Relaxed crystal structures

BiGaO3 (I4/m), relaxed in r2SCAN:
{"group": "I4/m", "cell": {"a": 12.496, "c": 3.61}, "sites": [["Bi", "8h", 0.1809, 0.1399, 0], ["Ga", "8h", 0.8613, 0.4602, 0], ["O", "8h", 0.3296, 0.2192, 0], ["O", "8h", 0.3852, 0.9987, 0], ["O", "8h", 0.7296, 0.5474, 0]]}

TlBiSi2O6 (C2/c), relaxed in r2SCAN:
{"group": "C2/c", "cell": {"a": 10.454, "b": 10.246, "c": 5.382, "beta": 100.31}, "sites": [["Tl", "4e", 0, 0.3224, 0.25], ["Bi", "4e", 0, 0.8774, 0.25], ["Si", "8f", 0.2796, 0.0795, 0.2103], ["O", "8f", 0.1219, 0.0668, 0.1533], ["O", "8f", 0.3413, 0.2216, 0.2577], ["O", "8f", 0.3328, 0.0095, -0.0317]]}

TlBiSi2O6 (P-1), relaxed in r2SCAN:
{"group": "P-1", "cell": {"a": 7.144, "b": 8.589, "c": 5.275, "alpha": 97.65, "beta": 100.84, "gamma": 89.26}, "sites": [["Tl", "2i", 0.7736, 0.4342, 0.2409], ["Bi", "2i", 0.132, 0.8965, 0.2662], ["Si", "2i", 0.2358, 0.2792, 0.239], ["Si", "2i", 0.6117, 0.8497, 0.2575], ["O", "2i", 0.0818, 0.1295, 0.1684], ["O", "2i", 0.7911, 0.9727, 0.3459], ["O", "2i", 0.13, 0.4418, 0.2848], ["O", "2i", 0.4073, 0.9277, 0.1866], ["O", "2i", 0.3423, 0.2746, 0.9876], ["O", "2i", 0.6092, 0.7452, 0.4974]]}

TlBiGe2O6 (P-1), relaxed in r2SCAN:
{"group": "P-1", "cell": {"a": 7.32, "b": 7.759, "c": 5.61, "alpha": 97.2, "beta": 100.51, "gamma": 90.13}, "sites": [["Tl", "2i", 0.7683, 0.3919, 0.2547], ["Bi", "2i", 0.1215, 0.8861, 0.2597], ["Ge", "2i", 0.2433, 0.3215, 0.2289], ["Ge", "2i", 0.6068, 0.8356, 0.2716], ["O", "2i", 0.08, 0.144, 0.1523], ["O", "2i", 0.8074, 0.9683, 0.3649], ["O", "2i", 0.1328, 0.5141, 0.276], ["O", "2i", 0.4003, 0.9403, 0.2036], ["O", "2i", 0.3593, 0.3206, 0.9764], ["O", "2i", 0.592, 0.6999, 0.5016]]}

BiAl2SbO6 (P4/m), relaxed in r2SCAN:
{"group": "P4/m", "cell": {"a": 11.823, "c": 3.586}, "sites": [["Bi", "4j", 0.1739, 0.145, 0], ["Sb", "4k", 0.6796, 0.6378, 0.5], ["Al", "4j", 0.8676, 0.4676, 0], ["Al", "4k", 0.3698, 0.9696, 0.5], ["O", "4j", 0.3346, 0.2186, 0], ["O", "4k", 0.8307, 0.7106, 0.5], ["O", "4j", 0.3918, 0.9818, 0], ["O", "4k", 0.8925, 0.4799, 0.5], ["O", "4j", 0.738, 0.5565, 0], ["O", "4k", 0.2325, 0.0473, 0.5]]}

BiAl2SbO6 (P-4), relaxed in r2SCAN:
{"group": "P-4", "cell": {"a": 11.765, "c": 3.642}, "sites": [["Bi", "4h", 0.1717, 0.1435, -0.042], ["Sb", "4h", 0.6759, 0.6409, 0.608], ["Al", "4h", 0.8696, 0.4701, 0.0188], ["Al", "4h", 0.3704, 0.9697, 0.4825], ["O", "4h", 0.3344, 0.2157, -0.0322], ["O", "4h", 0.8294, 0.7099, 0.5235], ["O", "4h", 0.392, 0.9795, -0.0182], ["O", "4h", 0.894, 0.4776, 0.5191], ["O", "4h", 0.7372, 0.5533, 0.0245], ["O", "4h", 0.2307, 0.046, 0.4815]]}

PbBiAl2O5F (P4/m), relaxed in r2SCAN:
{"group": "P4/m", "cell": {"a": 12.109, "c": 3.634}, "sites": [["Bi", "4j", 0.1877, 0.1357, 0], ["Pb", "4k", 0.6576, 0.6262, 0.5], ["Al", "4j", 0.865, 0.4695, 0], ["Al", "4k", 0.3779, 0.9747, 0.5], ["O", "4j", 0.3355, 0.2117, 0], ["F", "4k", 0.8428, 0.7066, 0.5], ["O", "4j", 0.3919, 0.9825, 0], ["O", "4k", 0.897, 0.4795, 0.5], ["O", "4j", 0.7418, 0.5517, 0], ["O", "4k", 0.2377, 0.0466, 0.5]]}

PbBiAlTiO6 (P4/m), relaxed in PBEsol:
{"group": "P4/m", "cell": {"a": 12.38, "c": 3.638}, "sites": [["Bi", "4j", 0.1823, 0.1528, 0], ["Pb", "4k", 0.6647, 0.625, 0.5], ["Al", "4j", 0.8562, 0.4592, 0], ["Ti", "4k", 0.3649, 0.965, 0.5], ["O", "4j", 0.333, 0.2173, 0], ["O", "4k", 0.839, 0.7142, 0.5], ["O", "4j", 0.3905, 0.9976, 0], ["O", "4k", 0.894, 0.4835, 0.5], ["O", "4j", 0.7442, 0.5486, 0], ["O", "4k", 0.2369, 0.0536, 0.5]]}

PbBiAlTiO6 (P42/m), relaxed in PBEsol:
{"group": "P4_2/m", "cell": {"a": 12.126, "c": 3.689}, "sites": [["Bi", "4j", 0.6876, 0.1488, 0], ["Al", "4j", 0.0246, 0.8724, 0], ["O", "4j", 0.8462, 0.2154, 0], ["O", "4j", 0.8951, 0.9836, 0], ["O", "4j", 0.9427, 0.7424, 0], ["Pb", "4j", 0.3504, 0.1458, 0], ["Ti", "4j", 0.3509, 0.4645, 0], ["O", "4j", 0.2899, 0.3223, 0], ["O", "4j", 0.5383, 0.3955, 0], ["O", "4j", 0.226, 0.537, 0]]}

PbBiAl2O5F (P42/m), relaxed in r2SCAN:
{"group": "P4_2/m", "cell": {"a": 12.007, "c": 3.607}, "sites": [["Bi", "4j", 0.6908, 0.153, 0], ["Al", "4j", 0.0304, 0.8665, 0], ["O", "4j", 0.8453, 0.2263, 0], ["O", "4j", 0.8897, 0.993, 0], ["O", "4j", 0.9373, 0.7403, 0], ["Pb", "4j", 0.3865, 0.1437, 0], ["Al", "4j", 0.3685, 0.4757, 0], ["F", "4j", 0.3099, 0.3264, 0], ["O", "4j", 0.5358, 0.3965, 0], ["O", "4j", 0.228, 0.5285, 0]]}

PbBiAl2O5F (P42/m), relaxed in r2SCAN:
{"group": "P4_2/m", "cell": {"a": 11.891, "c": 3.662}, "sites": [["Bi", "4j", 0.6797, 0.1616, 0], ["Al", "4j", 0.0204, 0.8692, 0], ["O", "4j", 0.8468, 0.2216, 0], ["O", "4j", 0.8932, 0.983, 0], ["O", "4j", 0.9364, 0.7389, 0], ["Pb", "4j", 0.3503, 0.1438, 0], ["Al", "4j", 0.3778, 0.4535, 0], ["O", "4j", 0.2972, 0.3212, 0], ["O", "4j", 0.5322, 0.397, 0], ["F", "4j", 0.2427, 0.5291, 0]]}
